Relaxed structures: Ca(OH)2 on PdSe2

In the stack, the two sheets are strained by up to about 3% to share a cell.

The stack (Ca15H30O30Pd10Se20), relaxed in r2SCAN+rVV10:
105
Lattice="12.8166 0 0 0.4313 12.9444 0 0 0 22.0223" pbc="T T F"
Se 6.197 0.902 7.025
Se 11.149 1.632 7.011
Se 1.138 3.51 6.993
Se 6.121 4.212 7.016
Se 8.921 6.082 7.007
Se 1.076 6.808 7.023
Se 3.877 8.656 7.011
Se 8.87 9.402 7
Se 11.648 11.247 7.017
Se 3.831 11.988 6.984
Pd 13.239 12.939 7.744
Pd 3.894 1.295 7.757
Pd 7.779 2.591 7.792
Pd 11.664 3.887 7.779
Pd 2.731 5.181 7.787
Pd 6.619 6.463 7.77
Pd 10.508 7.768 7.787
Pd 1.584 9.058 7.777
Pd 5.467 10.351 7.76
Pd 9.358 11.648 7.789
Se 9.436 0.961 8.549
Se 1.588 1.684 8.454
Se 4.387 3.547 8.53
Se 9.37 4.293 8.521
Se 12.165 6.139 8.546
Se 4.323 6.872 8.54
Se 7.124 8.719 8.489
Se 12.102 9.461 8.539
Se 2.093 11.322 8.486
Se 7.053 12.037 8.523
H 11.146 0.749 10.806
H 5.252 2.472 10.817
H 8.626 3.338 10.823
H 12.139 4.176 10.792
H 2.725 5.074 10.784
H 6.23 5.914 10.785
H 9.623 6.796 10.785
H 0.301 7.608 10.802
H 3.719 8.507 10.802
H 7.21 9.374 10.842
H 10.623 10.245 10.805
H 1.245 11.108 10.841
H 4.687 11.966 10.794
H 8.096 12.819 10.818
H 1.758 1.664 10.853
O 2.751 5.064 11.748
O 6.194 5.933 11.749
O 9.643 6.796 11.749
O 11.167 0.751 11.769
O 1.787 1.611 11.814
O 5.234 2.466 11.779
O 8.673 3.329 11.784
O 12.119 4.205 11.755
O 0.272 7.667 11.762
O 3.717 8.526 11.766
O 7.154 9.397 11.803
O 10.597 10.245 11.769
O 1.226 11.106 11.803
O 4.69 11.973 11.758
O 8.151 12.841 11.779
Ca 0.311 0.17 12.934
Ca 3.76 1.029 12.923
Ca 7.205 1.893 12.929
Ca 10.655 2.754 12.912
Ca 1.279 3.625 12.923
Ca 4.728 4.481 12.904
Ca 8.175 5.348 12.909
Ca 11.617 6.212 12.904
Ca 2.251 7.076 12.909
Ca 5.693 7.937 12.916
Ca 9.139 8.802 12.918
Ca 12.579 9.661 12.919
Ca 3.221 10.525 12.914
Ca 6.663 11.396 12.925
Ca 10.119 12.251 12.913
O 5.735 0.451 14.073
O 9.185 1.312 14.063
O 12.625 2.182 14.069
O 3.259 3.047 14.064
O 6.703 3.907 14.058
O 10.153 4.767 14.054
O 0.778 5.632 14.055
O 4.226 6.486 14.054
O 7.673 7.347 14.058
O 11.115 8.21 14.061
O 1.748 9.075 14.058
O 5.195 9.943 14.066
O 8.645 10.809 14.065
O 12.086 11.666 14.068
O 2.726 12.526 14.07
H 5.732 0.453 15.035
H 9.181 1.315 15.025
H 12.623 2.185 15.031
H 3.257 3.048 15.026
H 6.7 3.911 15.02
H 10.149 4.77 15.017
H 0.778 5.635 15.018
H 4.223 6.492 15.016
H 7.673 7.355 15.021
H 11.116 8.219 15.023
H 1.748 9.084 15.021
H 5.191 9.95 15.028
H 8.642 10.814 15.028
H 12.083 11.672 15.031
H 2.721 12.531 15.032
